Relaxed structures: In0.4375Ga0.5625As/In0.5Al0.5As0.75P0.25 on GaAs(001)

Each layer is strained to the substrate's lattice, and an alloy is one quasirandom cell.

A superlattice of the two layers (Al12As43Ga14In22P5), relaxed in r2SCAN:
96
Lattice="7.9917 0 0 0 7.9917 0 0 0 36.03" pbc="T T T"
Ga 4.038 4.024 0.793
In 7.949 4.033 0.821
In 7.963 7.95 0.789
Ga 4.029 7.959 0.836
As 2.107 4.078 2.254
As 2.081 7.905 2.289
As 5.881 4.008 2.377
As 5.914 7.981 2.393
In 2.04 2.01 3.807
Ga 5.936 2.01 3.791
Ga 2.052 5.976 3.767
Ga 5.945 5.984 3.799
As 0.007 5.914 5.13
As 7.876 2.09 5.247
As 3.994 5.994 5.266
As 4.101 1.99 5.379
Ga 4.02 4.027 6.721
Ga 7.946 4.041 6.701
Ga 4.034 7.952 6.732
In 7.957 7.961 6.731
As 1.995 3.999 8.068
As 2.108 0.004 8.172
As 5.974 4.102 8.188
As 5.885 7.892 8.291
In 2.074 2.03 9.763
In 5.937 2.027 9.769
In 2.059 5.967 9.76
Ga 5.933 5.971 9.763
As 7.889 5.993 11.171
As 0.013 1.995 11.293
As 4.101 5.97 11.39
As 4.003 2.014 11.512
Ga 4.034 4.028 12.885
In 7.959 4.034 12.85
In 7.955 7.948 12.86
Ga 4.036 7.953 12.856
As 2.088 4.104 14.33
As 2.104 7.879 14.325
As 5.888 0.003 14.442
As 5.909 3.991 14.434
In 2.046 1.995 15.835
Ga 5.944 5.986 15.836
Ga 5.933 2.005 15.863
Ga 2.061 5.992 15.85
As 7.984 6.009 17.17
As 7.895 1.98 17.281
As 4.018 5.916 17.33
As 4.082 2.073 17.435
Al 4.032 4.025 18.865
In 7.956 4.029 18.855
In 4.059 7.959 18.945
In 7.918 7.953 18.897
As 2.104 4.09 20.334
As 5.886 4.008 20.438
As 1.981 7.909 20.473
P 6.002 7.986 20.562
In 2.04 2.043 21.943
Al 5.963 1.986 21.852
Al 2.033 5.959 21.894
Al 5.97 6.009 21.855
As 7.98 5.882 23.229
As 4.021 5.997 23.339
As 7.858 2.104 23.352
As 4.146 1.991 23.478
Al 4.08 4.041 24.818
Al 7.907 4.036 24.808
Al 4.078 7.944 24.833
In 7.925 7.951 24.808
As 1.991 4.015 26.104
P 5.999 4.123 26.225
As 2.102 7.978 26.225
P 5.895 7.872 26.332
In 5.959 2.031 27.687
Al 6.005 5.966 27.732
In 2.034 2.037 27.778
In 1.984 5.96 27.832
P 7.85 5.995 29.198
As 7.963 1.986 29.312
As 4.135 5.881 29.293
As 4.028 2.105 29.415
In 7.932 4.065 30.837
Al 4.042 4.034 30.861
In 7.895 7.912 30.859
In 4.066 7.952 30.859
As 2.096 4.124 32.302
As 1.997 7.876 32.387
As 5.879 3.996 32.452
P 5.969 7.988 32.519
In 2.046 2.024 33.843
Al 5.941 1.962 33.844
Al 5.946 6.025 33.833
Al 2.056 5.979 33.873
As 7.981 5.976 35.146
As 7.889 2.008 35.261
As 4.024 6.005 35.361
As 4.093 1.983 35.458
